Relaxed structures: Fm-3m TiN(100) on P-6m2 NbN(10-10)

1 cell of TiN(100) on 1 of NbN(10-10), with [01-1] along [0001]; the film is strained by −1.5% and −4.0% in the plane and +1.1% along its normal. The learned potential PET-MAD placed the film on the substrate, for up to three pairs of terminations. DFT then relaxed up to 6 Å on each side of the interface, with the rest of the substrate held and the rest of the film rigid, and the same atoms of each slab alone.

The interface (11 N, 5 Nb and 6 Ti atoms), relaxed in r2SCAN+rVV10:
22
Lattice="2.8728 0 0 0 2.9481 0 0 0 38.4" pbc="T T F"
Nb 2.872 2.946 7.349
N 1.434 1.471 8.191
Nb 2.872 1.473 9.875
N 1.434 2.947 10.736
Nb 0 0 12.44
N 1.436 1.474 13.291
Nb 0 1.474 14.985
N 1.437 0.001 15.838
Nb 0.001 0.001 17.537
N 1.437 1.475 18.174
N 0.002 0.001 20.215
Ti 1.438 1.476 20.217
N 1.438 1.476 22.344
Ti 0.002 0.002 22.406
N 0.002 0.002 24.529
Ti 1.438 1.476 24.474
Ti 0.002 0.003 26.649
N 1.44 1.475 26.616
Ti 1.436 1.474 28.742
N 0.002 0 28.765
Ti 0.002 0 30.773
N 1.438 1.476 30.987

The strained slab of Fm-3m TiN(100) alone (6 N and 6 Ti atoms), relaxed in r2SCAN+rVV10:
12
Lattice="2.8728 0 0 0 2.9481 0 0 0 24" pbc="T T F"
N 0.006 0.003 6.605
Ti 1.442 1.477 6.804
N 1.443 1.477 8.79
Ti 0.006 0.003 8.865
Ti 1.443 1.477 10.9
N 0.007 0.003 10.975
Ti 0.006 0.004 13.086
N 1.443 1.476 13.054
N 0.005 0.001 15.203
Ti 1.44 1.475 15.18
Ti 0.006 0.001 17.21
N 1.442 1.477 17.424
